Relaxed surfaces of Nd2As4O9 (P-1)

Miller indices refer to the conventional cell with roughly a = 6.9 Å, b = 7.7 Å, c = 9.6 Å, alpha = 96.4°, beta = 103.8°, gamma = 104.5°. A slab's termination, or an adsorbate's site, needn't be the most stable one. Unless it was free, the lattice is the bulk crystal's, which may come from another functional.

A (100) slab (16 As, 8 Nd and 36 O atoms), relaxed in r2SCAN with the first 26 atoms held:
60
Lattice="7.6856 0 0 -1.0292 9.6548 0 0 0 27.1968" pbc="T T F"
O 4.751 3.935 11.21
O 2.01 4.059 11.279
As 6.683 8.061 11.529
O 0.781 8.548 11.539
O 7.257 0.056 11.81
Nd 5.41 1.619 11.799
Nd 1.737 1.328 11.983
As 0.342 4.523 12.002
As 3.538 4.345 12.363
As 2.295 7.975 12.426
O -0.06 2.894 12.593
O 2.775 9.605 12.715
O 3.406 2.691 13.014
O 5.759 1.32 14.183
O 5.361 4.061 14.482
O 1.539 1.118 14.604
As 5.841 5.691 14.771
As 4.597 9.321 14.834
Nd -0.258 2.683 15.214
As 0.109 9.144 15.195
Nd 3.755 2.393 15.398
O 1.908 3.956 15.387
O -0.331 5.118 15.658
As 1.452 5.605 15.668
O 6.126 9.607 15.918
O 4.414 0.076 15.987
O -0.257 3.288 7.752
O 7.012 5.938 8.042
As -0.179 7.555 8.314
As 7.36 1.645 8.37
O 3.36 3.141 8.408
As 2.941 1.473 8.769
Nd 1.446 4.527 8.856
O 3.627 5.871 8.9
Nd 5.472 4.319 9.005
O 1.366 6.978 9.168
As 3.138 7.504 9.216
O 1.211 1.89 9.459
O 6.137 1.981 9.555
O 6.5 8.014 9.744
O 3.498 1.257 10.392
O -0.315 4.595 10.421
O 3.306 7.489 11.012
O 4.83 6.177 16.185
O 5.667 2.754 16.805
O 0.765 9.071 16.776
O 1.636 5.652 17.453
O 3.028 2.03 17.642
O 0.268 2.121 17.737
As 4.998 6.162 17.98
O 6.77 6.688 18.029
Nd 2.664 9.347 18.192
O 4.508 7.795 18.297
Nd 6.69 9.14 18.34
As 6.224 2.538 18.428
O 5.805 0.87 18.789
As 1.805 2.367 18.827
As 0.629 6.111 18.883
O 1.124 7.728 19.155
O 1.736 0.723 19.444
